Relaxed crystal structures

Nd2Ti2O7 (Fd-3m), relaxed in r2SCAN+U:
{"group": "Fd-3m", "origin": 2, "cell": {"a": 10.332}, "sites": [["Nd", "16d", 0.5, 0.5, 0.5], ["Ti", "16c", 0, 0, 0], ["O", "48f", 0.3247, 0.125, 0.125], ["O", "8b", 0.375, 0.375, 0.375]]}

ThTiO4 (I41/a), relaxed in PBEsol:
{"group": "I4_1/a", "origin": 2, "cell": {"a": 5.214, "c": 11.337}, "sites": [["Ti", "4a", 0, 0.25, 0.125], ["Th", "4b", 0, 0.25, 0.625], ["O", "16f", 0.1611, -0.0055, 0.2087]]}

La2Ti2O7 (Fd-3m), relaxed in r2SCAN+U:
{"group": "Fd-3m", "origin": 2, "cell": {"a": 10.436}, "sites": [["La", "16d", 0.5, 0.5, 0.5], ["Ti", "16c", 0, 0, 0], ["O", "48f", 0.3223, 0.125, 0.125], ["O", "8b", 0.375, 0.375, 0.375]]}

Ac2Ti2O7 (Fd-3m), relaxed in r2SCAN+U:
{"group": "Fd-3m", "origin": 2, "cell": {"a": 10.64}, "sites": [["Ac", "16d", 0.5, 0.5, 0.5], ["Ti", "16c", 0, 0, 0], ["O", "48f", 0.3187, 0.125, 0.125], ["O", "8b", 0.375, 0.375, 0.375]]}

La4Ti4O12NF (F-43m), relaxed in r2SCAN+U:
{"group": "F-43m", "cell": {"a": 10.462}, "sites": [["La", "16e", 0.1214, 0.1214, 0.1214], ["Ti", "16e", 0.625, 0.625, 0.625], ["O", "24f", 0.3032, 0, 0], ["O", "24g", 0.5522, 0.25, 0.25], ["N", "4a", 0, 0, 0], ["F", "4c", 0.25, 0.25, 0.25]]}

Bi2Ti2O7 (I-42d), relaxed in PBEsol:
{"group": "I-42d", "cell": {"a": 7.352, "c": 10.343}, "sites": [["Bi", "8d", 0.0512, 0.25, 0.125], ["Ti", "8d", 0.5074, 0.25, 0.125], ["O", "16e", 0.1997, 0.1858, 0.5063], ["O", "8c", 0, 0, 0.3047], ["O", "4a", 0, 0, 0]]}

La3AcTi4O14 (R-3m), relaxed in r2SCAN+U:
{"group": "R-3m", "cell": {"a": 7.416, "c": 18.161}, "sites": [["Ac", "3a", 0, 0, 0], ["La", "9d", 0.5, 0, 0.5], ["Ti", "3b", 0, 0, 0.5], ["Ti", "9e", 0.5, 0, 0], ["O", "18h", 0.2022, -0.2022, 0.2261], ["O", "18h", -0.2032, 0.2032, 0.0242], ["O", "6c", 0, 0, 0.1289]]}

La2Ti2O7 (Cmc21), relaxed in r2SCAN+U:
{"group": "Cmc2_1", "cell": {"a": 3.92, "b": 25.625, "c": 5.564}, "sites": [["La", "4a", 0, 0.0531, 0], ["La", "4a", 0, 0.2028, 0.417], ["Ti", "4a", 0, 0.3374, 0.4573], ["Ti", "4a", 0, 0.44, 0.9939], ["O", "4a", 0, 0.0493, 0.5187], ["O", "4a", 0, 0.1537, 0.9962], ["O", "4a", 0, 0.2808, 0.6731], ["O", "4a", 0, 0.2973, 0.1919], ["O", "4a", 0, 0.384, 0.8007], ["O", "4a", 0, 0.4077, 0.3108], ["O", "4a", 0, 0.4893, 0.7279]]}
